Relaxed structures: Fm-3m Al(100) on P-43m Cu3TaSe4(100)

8 cells of Al(100) on 2 of Cu3TaSe4(100), with [010] along [011]; the film is strained by −0.1% and −0.1% in the plane and +0.2% along its normal. The learned potential PET-MAD placed the film on the substrate, for up to three pairs of terminations. DFT then relaxed up to 6 Å on each side of the interface, with the rest of the substrate held and the rest of the film rigid, and the same atoms of each slab alone.

The interface (Al48Cu24Se32Ta8), relaxed in r2SCAN+rVV10:
112
Lattice="5.6194 5.6194 0 -5.6194 5.6194 0 0 0 48" pbc="T T F"
Cu 2.8 2.812 7.153
Se -1.388 4.231 8.245
Se 1.387 7.006 8.241
Se 1.371 1.375 8.282
Se 4.24 4.24 8.28
Ta 2.807 8.429 9.578
Ta 2.806 2.809 9.728
Cu -0.005 2.867 9.679
Cu -2.756 5.614 9.675
Cu 2.743 5.622 9.677
Cu 0 8.363 9.676
Se 4.202 7.028 11.039
Se 1.407 9.823 11.041
Se 1.39 4.224 11.117
Se -1.399 7.009 11.115
Cu -2.81 2.81 12.476
Cu 2.81 2.81 12.476
Se 1.397 1.397 13.873
Se -1.397 4.222 13.873
Se 4.222 4.222 13.873
Se 1.397 7.017 13.873
Ta -2.81 2.81 15.285
Cu 0 2.81 15.285
Ta 2.81 2.81 15.285
Cu -2.81 5.619 15.285
Cu 2.81 5.619 15.285
Cu 0 8.429 15.285
Se -1.397 1.397 16.698
Se -4.222 4.222 16.698
Se 1.397 4.222 16.698
Se -1.397 7.017 16.698
Cu -2.81 2.81 18.095
Cu 2.81 2.81 18.095
Se 1.397 1.397 19.492
Se -1.397 4.222 19.492
Se 4.222 4.222 19.492
Se 1.397 7.017 19.492
Ta -2.81 2.81 20.905
Cu 0 2.81 20.905
Ta 2.81 2.81 20.905
Cu -2.81 5.619 20.905
Cu 2.81 5.619 20.905
Cu 0 8.429 20.905
Se -1.397 1.397 22.317
Se -4.222 4.222 22.317
Se 1.397 4.222 22.317
Se -1.397 7.017 22.317
Cu -2.809 2.811 23.677
Cu 2.81 2.81 23.707
Se -1.387 4.235 25.038
Se 1.385 7.008 25.037
Se 1.398 1.402 25.088
Se 4.218 4.223 25.087
Ta -2.812 2.813 26.426
Ta 2.808 2.813 26.517
Cu 0.007 2.852 26.459
Cu -2.77 5.631 26.457
Cu 2.769 5.615 26.459
Cu -0.009 8.393 26.457
Se -1.4 1.401 27.828
Se -4.225 4.227 27.825
Se 1.39 4.231 27.894
Se -1.393 7.014 27.894
Cu -2.816 2.816 29.328
Al 1.415 4.204 30.797
Al -1.432 7.05 30.796
Al -1.415 1.415 30.902
Al 1.355 1.371 30.904
Al -4.22 4.22 30.901
Al -1.386 4.249 30.877
Al 4.247 4.263 30.904
Al 1.369 7.005 30.877
Al 2.801 2.818 32.827
Al -0.009 0.008 32.933
Al -2.819 2.818 32.912
Al -0.005 2.828 32.867
Al -2.808 5.631 32.867
Al -0.009 5.628 32.869
Al 2.79 5.624 32.867
Al -0.013 8.427 32.867
Al -1.409 1.408 34.888
Al 1.408 1.425 34.896
Al -4.229 4.228 34.888
Al -1.411 4.226 34.897
Al 1.394 4.224 34.866
Al 4.194 4.211 34.896
Al -1.413 7.031 34.866
Al 1.392 7.029 34.897
Al -0.009 0.009 36.967
Al -2.819 2.818 36.967
Al -0.009 2.818 36.967
Al 2.801 2.818 36.967
Al -2.819 5.628 36.967
Al -0.009 5.628 36.967
Al 2.801 5.628 36.967
Al -0.009 8.438 36.967
Al 1.393 1.412 38.982
Al -1.416 4.222 38.982
Al 1.393 4.222 38.982
Al 4.203 4.222 38.982
Al -1.416 7.032 38.982
Al 1.393 7.032 38.982
Al 4.203 7.031 38.982
Al 1.393 9.841 38.982
Al -0.011 2.815 41.013
Al 2.799 2.815 41.013
Al -2.821 5.625 41.013
Al -0.011 5.625 41.013
Al 2.799 5.625 41.013
Al 5.608 5.625 41.013
Al -0.011 8.435 41.013
Al 2.798 8.435 41.013

The strained slab of Fm-3m Al(100) alone (Al48), relaxed in r2SCAN+rVV10:
48
Lattice="5.6194 5.6194 0 -5.6194 5.6194 0 0 0 24" pbc="T T F"
Al -1.41 1.418 6.914
Al 1.399 1.418 6.914
Al -4.22 4.228 6.914
Al -1.41 4.228 6.914
Al 1.399 4.228 6.914
Al 4.209 4.228 6.914
Al -1.41 7.037 6.914
Al 1.399 7.037 6.914
Al -0.006 0.013 8.924
Al -2.815 2.823 8.924
Al -0.006 2.823 8.924
Al 2.804 2.823 8.924
Al -2.815 5.633 8.924
Al -0.006 5.633 8.924
Al 2.804 5.633 8.924
Al -0.006 8.442 8.924
Al -1.41 1.418 10.934
Al 1.399 1.418 10.934
Al -4.22 4.228 10.934
Al -1.41 4.228 10.934
Al 1.399 4.228 10.934
Al 4.209 4.228 10.934
Al -1.41 7.037 10.934
Al 1.399 7.037 10.934
Al -0.005 0.013 13.011
Al -2.815 2.823 13.011
Al -0.005 2.823 13.011
Al 2.804 2.823 13.011
Al -2.815 5.633 13.011
Al -0.005 5.633 13.011
Al 2.804 5.633 13.011
Al -0.005 8.442 13.011
Al -1.412 1.417 15.027
Al 1.397 1.417 15.027
Al -4.222 4.226 15.027
Al -1.412 4.226 15.027
Al 1.397 4.226 15.027
Al 4.207 4.226 15.027
Al -1.412 7.036 15.027
Al 1.397 7.036 15.027
Al -0.007 0.01 17.058
Al -2.817 2.82 17.058
Al -0.007 2.82 17.058
Al 2.802 2.82 17.058
Al -2.817 5.63 17.058
Al -0.007 5.63 17.058
Al 2.802 5.63 17.058
Al -0.007 8.439 17.058
